Relaxed structures: F-43m Li2AgSb(110) on P3221 SiO2(01-11)

2 cells of Li2AgSb(110) on 2 of SiO2(01-11), with [1-10] along [2-1-10]; the film is strained by +4.7% and +3.9% in the plane and −1.5% along its normal. The learned potential PET-MAD placed the film on the substrate, for up to three pairs of terminations. DFT then relaxed up to 6 Å on each side of the interface, with the rest of the substrate held and the rest of the film rigid, and the same atoms of each slab alone.

The interface (20 Ag, 40 Li, 72 O, 20 Sb and 36 Si atoms), relaxed in r2SCAN+rVV10:
188
Lattice="4.874 0 0 0 13.6808 0 0 0 56" pbc="T T F"
O 3.545 5.478 7.333
O 1.108 12.318 7.333
O 1.809 3.472 8.132
O 4.245 10.313 8.132
Si 2.731 4.816 8.448
Si 0.294 11.656 8.448
O 4.761 1.616 8.598
O 2.324 8.456 8.598
Si 1.31 2.265 9.018
Si 3.747 9.106 9.018
O 2.303 0.99 9.146
O 4.74 7.83 9.146
O 1.646 5.864 9.236
O 4.083 12.705 9.236
Si 3.807 0.562 9.303
Si 1.37 7.403 9.303
O 3.58 4.306 9.805
O 1.143 11.146 9.805
O 1.1 2.708 10.578
O 3.537 9.549 10.578
O 4.152 0.84 11.249
O 1.715 7.68 11.249
Si 3.594 4.703 11.337
Si 1.157 11.543 11.337
O 4.586 5.973 11.62
O 2.149 12.813 11.62
Si 0.173 2.236 11.771
Si 2.61 9.077 11.771
O 2.179 5.136 11.972
O 4.616 11.976 11.972
O 4.017 3.386 12.199
Si 1.16 6.329 12.191
O 1.58 10.226 12.199
Si 3.597 13.17 12.191
O 1.107 1.922 13.026
O 3.544 8.762 13.026
O 1.107 6.646 13.767
O 3.544 13.487 13.767
Si 1.132 2.183 14.622
Si 3.569 9.024 14.622
O 4.112 5.115 14.77
O 1.675 11.955 14.77
O 2.092 3.444 14.942
O 4.529 10.285 14.942
Si 0.173 6.402 15.057
Si 2.61 13.242 15.057
O 4.529 2.519 15.172
O 2.092 9.36 15.172
O 1.675 0.849 15.344
O 4.112 7.689 15.344
Si 3.569 3.78 15.493
Si 1.132 10.621 15.493
O 1.107 6.158 16.348
O 3.544 12.998 16.348
O 3.544 4.042 17.088
O 1.107 10.882 17.088
Si 1.132 6.419 17.943
Si 3.569 13.259 17.943
O 1.675 2.51 18.091
O 4.112 9.351 18.091
O 4.529 0.84 18.264
O 2.092 7.68 18.264
Si 2.61 3.797 18.379
Si 0.173 10.638 18.379
O 4.529 6.755 18.494
O 2.092 13.595 18.494
O 1.675 5.085 18.666
O 4.112 11.925 18.666
Si 1.132 1.176 18.814
Si 3.569 8.016 18.814
O 3.544 3.553 19.669
O 1.107 10.393 19.669
O 1.107 1.437 20.41
O 3.544 8.277 20.41
Si 3.567 3.823 21.265
Si 1.155 10.671 21.263
O 1.638 6.755 21.373
O 4.52 5.088 21.579
O 2.129 11.93 21.557
O 4.174 13.602 21.553
Si 0.222 1.231 21.73
Si 2.591 8.022 21.688
O 2.087 4.16 21.814
O 4.564 11.008 21.847
O 4.137 2.504 22.003
O 1.704 9.34 21.992
Si 1.122 5.425 22.131
Si 3.58 12.245 22.19
O 1.292 1.086 22.943
O 3.473 7.702 23
O 1.104 5.699 23.721
O 3.463 12.447 23.784
Si 1.266 1.276 24.535
Si 3.552 8.046 24.574
O 4.538 9.322 24.744
O 4.188 4.162 24.839
O 4.6 1.521 24.991
O 1.645 10.99 25.035
O 2.208 2.478 25.064
Si 0.285 5.455 25.098
O 2.101 8.4 25.203
Si 2.635 12.268 25.163
O 1.601 13.564 25.296
O 4.173 6.769 25.364
Si 3.734 2.795 25.57
Si 1.036 9.594 25.57
O 1.155 5.373 26.411
O 3.569 12.268 26.43
Li 4.842 13.557 26.512
Li 0.313 6.763 27.285
Li 1.839 4.439 27.76
Li 3.135 11.429 27.952
Sb 4.304 2.638 28.061
Sb 0.443 9.522 28.061
Ag 1.899 1.225 28.415
Ag 2.874 8.137 28.43
Li 4.551 0.677 30.058
Sb 2.497 6.045 30.23
Li 0.123 7.65 30.212
Ag 0.055 4.534 30.289
Sb 2.188 12.872 30.286
Li 2.527 2.921 30.396
Li 2.184 9.783 30.4
Ag 4.643 11.36 30.362
Ag 2.385 0.997 32.534
Sb 4.822 2.686 32.533
Li 2.383 4.41 32.535
Li 4.821 6.103 32.533
Ag 2.385 7.837 32.534
Sb 4.822 9.526 32.533
Li 2.383 11.251 32.535
Li 4.821 12.943 32.533
Li 4.82 0.99 34.828
Li 2.384 2.683 34.826
Ag 4.822 4.417 34.827
Sb 2.385 6.106 34.826
Li 4.82 7.831 34.828
Li 2.384 9.523 34.826
Ag 4.822 11.257 34.827
Sb 2.385 12.946 34.826
Ag 2.385 0.997 37.12
Sb 4.822 2.686 37.12
Li 2.383 4.41 37.121
Li 4.821 6.103 37.119
Ag 2.385 7.837 37.12
Sb 4.822 9.526 37.12
Li 2.383 11.251 37.121
Li 4.821 12.943 37.119
Li 4.82 0.99 39.414
Li 2.384 2.683 39.412
Ag 4.822 4.417 39.413
Sb 2.385 6.106 39.413
Li 4.82 7.831 39.414
Li 2.384 9.523 39.412
Ag 4.822 11.257 39.413
Sb 2.385 12.946 39.413
Ag 2.385 0.997 41.706
Sb 4.822 2.686 41.706
Li 2.383 4.41 41.707
Li 4.821 6.103 41.705
Ag 2.385 7.837 41.706
Sb 4.822 9.526 41.706
Li 2.383 11.251 41.707
Li 4.821 12.943 41.705
Li 4.82 0.99 44
Li 2.384 2.683 43.998
Ag 4.822 4.417 43.999
Sb 2.385 6.106 43.998
Li 4.82 7.831 44
Li 2.384 9.523 43.998
Ag 4.822 11.257 43.999
Sb 2.385 12.946 43.998
Li 4.814 6.241 46.12
Li 4.814 13.081 46.12
Ag 2.381 0.898 46.348
Li 2.378 4.552 46.281
Ag 2.381 7.739 46.348
Li 2.378 11.392 46.281
Sb 4.817 2.602 46.369
Sb 4.817 9.443 46.369
Ag 4.821 4.683 48.239
Ag 4.821 11.523 48.239
Li 2.384 2.852 48.346
Li 2.384 9.693 48.346
Li 4.82 0.633 48.644
Li 4.82 7.473 48.644
Sb 2.383 6.037 48.696
Sb 2.383 12.878 48.696

The strained slab of F-43m Li2AgSb(110) alone (20 Ag, 40 Li and 20 Sb atoms), relaxed in r2SCAN+rVV10:
80
Lattice="4.874 0 0 0 13.6808 0 0 0 34.56" pbc="T T F"
Sb 4.791 2.576 6.859
Li 2.343 4.016 6.868
Sb 4.798 9.416 6.855
Li 2.352 10.858 6.876
Li 4.794 6.309 7.172
Li 4.786 13.146 7.177
Ag 2.351 1.233 7.344
Ag 2.358 8.075 7.343
Ag 0.061 4.306 9.182
Sb 2.442 5.986 9.188
Ag 0.022 11.144 9.18
Sb 2.423 12.825 9.188
Li 0.063 1.121 9.272
Li 0.021 7.958 9.269
Li 2.555 2.836 9.396
Li 2.492 9.671 9.404
Ag 2.389 0.975 11.55
Sb 4.825 2.663 11.549
Li 4.824 6.08 11.549
Ag 2.389 7.815 11.55
Sb 4.825 9.504 11.549
Li 4.824 12.921 11.549
Li 2.386 4.388 11.551
Li 2.386 11.229 11.551
Li 4.823 0.968 13.844
Li 2.387 2.66 13.842
Ag 4.826 4.395 13.843
Sb 2.388 6.083 13.842
Li 4.823 7.808 13.844
Li 2.387 9.501 13.842
Ag 4.826 11.235 13.843
Sb 2.388 12.924 13.842
Ag 2.389 0.975 16.136
Sb 4.825 2.663 16.135
Li 2.386 4.388 16.137
Li 4.824 6.08 16.135
Ag 2.389 7.815 16.136
Sb 4.825 9.504 16.135
Li 2.386 11.229 16.137
Li 4.824 12.921 16.135
Li 4.823 0.968 18.43
Li 2.387 2.66 18.428
Ag 4.826 4.395 18.429
Sb 2.388 6.083 18.428
Li 4.823 7.808 18.43
Li 2.387 9.501 18.428
Ag 4.826 11.235 18.429
Sb 2.388 12.924 18.428
Ag 2.389 0.975 20.722
Sb 4.825 2.663 20.721
Li 2.386 4.388 20.723
Li 4.824 6.08 20.721
Ag 2.389 7.815 20.722
Sb 4.825 9.504 20.721
Li 2.386 11.229 20.723
Li 4.824 12.921 20.721
Li 4.823 0.968 23.016
Li 2.387 2.66 23.014
Ag 4.826 4.395 23.015
Sb 2.388 6.083 23.014
Li 4.823 7.808 23.016
Li 2.387 9.501 23.014
Ag 4.826 11.235 23.015
Sb 2.388 12.924 23.014
Li 4.817 6.218 25.136
Li 4.817 13.059 25.136
Li 2.381 4.53 25.297
Li 2.381 11.37 25.297
Ag 2.385 0.876 25.364
Sb 4.821 2.58 25.385
Ag 2.385 7.716 25.364
Sb 4.821 9.42 25.385
Ag 4.824 4.66 27.255
Ag 4.824 11.501 27.255
Li 2.387 2.83 27.362
Li 2.387 9.671 27.362
Li 4.824 0.611 27.66
Sb 2.387 6.015 27.712
Li 4.824 7.451 27.66
Sb 2.387 12.856 27.712
